Relaxed surfaces of InSe2Ga (P-6m2)

Miller indices refer to the conventional cell with roughly a = 3.9 Å, c = 16.4 Å. A slab's termination, or an adsorbate's site, needn't be the most stable one. Unless it was free, the lattice is the bulk crystal's, which may come from another functional.

A (0001) slab (2 Ga, 2 In and 4 Se atoms), relaxed in r2SCAN+rVV10 with the first 4 atoms held:
8
Lattice="3.8795 0 0 -1.9398 3.3598 0 0 0 27.6731" pbc="T T F"
Ga 0 2.24 10.707
Se 0 0 11.807
Se 0 2.24 15.033
In 0 0 16.379
Se 0 0 7.171
Ga 0 2.24 8.27
In 0 0 19.157
Se 0 2.24 20.503

A (11-24) slab (14 Ga, 14 In and 28 Se atoms), relaxed in r2SCAN+rVV10:
56
Lattice="6.7195 0 0 0 18.2871 0 0 0 27.1998" pbc="T T F"
Se 2.37 12.749 6.834
Se 6.698 3.583 7.456
In 0.274 13.659 7.825
Ga 1.847 4.454 8.478
Se 5.573 11.691 8.755
In 0.268 16.2 8.992
Se 2.378 17.521 9.036
Se 3.443 2.795 9.187
In 3.33 12.983 9.25
Ga 1.839 6.67 9.508
Se 6.672 7.989 9.482
Ga 5.629 3.923 9.611
In 3.322 15.522 10.425
Ga 5.621 6.136 10.646
Se 2.263 10.948 10.616
Se 0.025 2.092 10.912
Se 5.571 16.711 11.104
In 6.679 12.062 11.157
Se 3.422 7.172 11.255
Ga 2.261 3.057 11.396
In 6.672 14.607 12.334
Ga 2.257 5.282 12.447
Se 5.585 10.087 12.499
Se 3.4 1.243 12.591
Se 2.23 15.789 12.848
Se 0.024 6.283 12.885
In 3.293 11.267 13.019
Ga 5.625 2.287 13.084
Ga 5.625 4.478 14.115
In 3.293 13.785 14.181
Se 0.024 0.481 14.314
Se 2.23 9.262 14.352
Se 3.4 5.522 14.608
Se 5.585 14.965 14.701
Ga 2.257 1.483 14.753
In 6.672 10.445 14.865
Ga 2.261 3.708 15.804
Se 3.422 17.88 15.944
In 6.679 12.99 16.043
Se 5.571 8.34 16.096
Se 0.025 4.673 16.288
Ga 5.621 0.629 16.554
Se 2.263 14.104 16.584
In 3.322 9.53 16.775
Ga 5.629 2.842 17.588
Ga 1.839 0.095 17.691
Se 6.672 17.063 17.718
In 3.33 12.069 17.95
Se 3.443 3.97 18.013
Se 2.378 7.531 18.164
In 0.268 8.852 18.208
Se 5.573 13.361 18.445
Ga 1.847 2.31 18.722
In 0.274 11.392 19.375
Se 6.698 3.182 19.744
Se 2.37 12.303 20.366

A (10-13) slab (16 Ga, 16 In and 32 Se atoms), relaxed in r2SCAN+rVV10 with the first 18 atoms held:
64
Lattice="7.7591 0 0 1.9398 19.3858 0 0 0 25.5839" pbc="T T F"
In 3.88 15.332 10.992
In 7.759 15.332 10.992
Ga 1.94 1.956 12.028
Ga 5.819 1.956 12.028
In 1.94 11.212 12.417
In 5.819 11.212 12.417
Se 1.94 15.899 12.648
Se 5.819 15.899 12.648
Se 3.88 9.48 12.674
Se 7.759 9.48 12.674
Se 3.88 5.559 12.91
Se 7.759 5.559 12.91
Ga 1.94 4.037 13.294
Ga 5.819 4.037 13.294
Se 3.88 19.237 13.369
Se 7.759 19.237 13.369
In 1.94 13.585 13.862
In 5.819 13.585 13.862
Se 3.882 6.692 6.361
Se 7.762 6.692 6.361
Ga 1.943 5.983 7.506
Ga 5.822 5.983 7.506
Se 1.943 3.465 7.747
Se 5.822 3.465 7.747
In 2.455 15.229 8.009
In 6.334 15.229 8.009
Se 4.391 16.918 8.948
Se 8.271 16.918 8.948
Ga 3.882 3.548 9.248
Ga 7.762 3.548 9.248
In 3.515 12.885 9.644
In 7.394 12.885 9.644
Se 1.604 11.147 9.694
Se 5.484 11.147 9.694
Se 1.943 7.001 9.828
Se 5.822 7.001 9.828
Ga 3.882 5.631 10.448
Ga 7.762 5.631 10.448
Se 3.881 1.453 10.578
Se 7.76 1.453 10.578
Ga 3.88 0.116 14.859
Ga 7.759 0.116 14.859
In 3.838 9.431 15.323
In 7.718 9.431 15.323
Ga 3.879 2.466 15.56
Ga 7.759 2.466 15.56
Se 3.88 14.122 15.56
Se 7.76 14.122 15.56
Se 1.94 3.969 15.825
Se 5.819 3.969 15.825
Se 1.9 7.893 16.115
Se 5.779 7.893 16.115
Se 1.942 17.996 16.654
Se 5.821 17.996 16.654
In 3.855 11.746 16.804
In 7.734 11.746 16.804
Ga 3.881 16.523 17.549
Ga 7.761 16.523 17.549
Se 1.914 11.68 18.536
Se 5.794 11.68 18.536
In 1.909 8.951 18.643
In 5.788 8.951 18.643
Se 3.848 8.055 19.932
Se 7.728 8.055 19.932

A (10-17) slab (24 Ga, 24 In and 48 Se atoms), relaxed in r2SCAN+rVV10 with the first 38 atoms held:
96
Lattice="7.7591 0 0 1.9398 28.7633 0 0 0 26.0758" pbc="T T F"
In 3.88 19.722 10.831
In 7.759 19.722 10.831
Se 3.88 3.432 11.039
Se 7.759 3.432 11.039
In 1.94 24.069 11.169
In 5.819 24.069 11.169
Se 3.88 15.285 12.31
Se 7.759 15.285 12.31
Ga 1.94 3.15 12.583
Ga 5.819 3.15 12.583
Ga 3.88 7.3 12.641
Ga 7.759 7.3 12.641
In 1.94 16.975 12.766
In 5.819 16.975 12.766
Se 1.94 8.849 12.896
Se 5.819 8.849 12.896
Se 3.88 23.928 12.914
Se 7.759 23.928 12.914
Se 1.94 0.685 12.973
Se 5.819 0.685 12.973
In 3.88 21.322 13.103
In 7.759 21.322 13.103
Se 1.94 12.538 14.244
Se 5.819 12.538 14.244
Ga 3.88 0.403 14.517
Ga 7.759 0.403 14.517
Ga 1.94 4.552 14.575
Ga 5.819 4.552 14.575
In 3.88 14.228 14.7
In 7.759 14.228 14.7
Se 3.88 6.102 14.83
Se 7.759 6.102 14.83
Se 1.94 21.181 14.848
Se 5.819 21.181 14.848
Se 1.94 26.701 14.907
Se 5.819 26.701 14.907
In 1.94 18.575 15.037
In 5.819 18.575 15.037
Se 3.878 8.967 7.326
Se 7.758 8.966 7.326
Se 1.939 12.479 7.333
Se 5.818 12.478 7.333
Se 7.884 28.698 7.383
In 7.542 2.223 7.685
Ga 3.878 11.38 8.107
Ga 7.758 11.38 8.105
In 1.913 23.175 8.282
Se 3.731 20.969 8.479
Se 7.879 20.953 8.475
Se 2.218 1.15 8.553
Ga 1.939 8.451 8.733
Ga 5.817 8.456 8.734
Se 1.94 5.99 9.124
Se 5.816 5.994 9.123
In 5.81 22.219 9.145
In 7.831 27.48 9.441
In 3.823 27.972 9.931
Se 5.819 18.038 10.363
Se 1.94 18.051 10.369
Ga 7.756 5.887 10.643
Se 3.878 11.395 10.647
Se 7.759 11.396 10.644
Ga 3.88 5.878 10.654
Ga 1.938 9.895 10.658
Ga 5.819 9.897 10.659
Se 5.871 26.718 10.96
Se 1.884 26.866 11.16
Se 3.878 9.634 15.81
Se 7.758 9.796 15.999
Ga 3.876 1.927 16.444
Ga 7.761 1.928 16.443
Ga 3.88 26.402 16.401
Ga 7.758 26.406 16.401
In 2.03 11.367 16.683
In 5.726 11.366 16.683
Se 1.938 3.449 16.776
Se 5.819 3.442 16.776
Se 7.759 18.208 16.801
Se 3.879 18.524 16.819
In 3.88 15.955 16.952
In 7.76 15.517 17.141
In 3.879 7.668 17.401
In 7.76 7.677 17.422
Se 3.88 24.341 17.51
Se 7.759 24.349 17.52
Ga 1.937 22.608 17.659
Ga 5.822 22.606 17.658
Ga 3.881 28.352 17.879
Ga 7.758 28.362 17.871
In 3.879 13.113 18.165
Se 3.877 0.857 18.74
Se 7.761 0.858 18.736
Se 1.943 6.772 18.701
Se 5.816 6.765 18.694
Se 2.078 15.217 18.732
Se 5.683 15.217 18.731
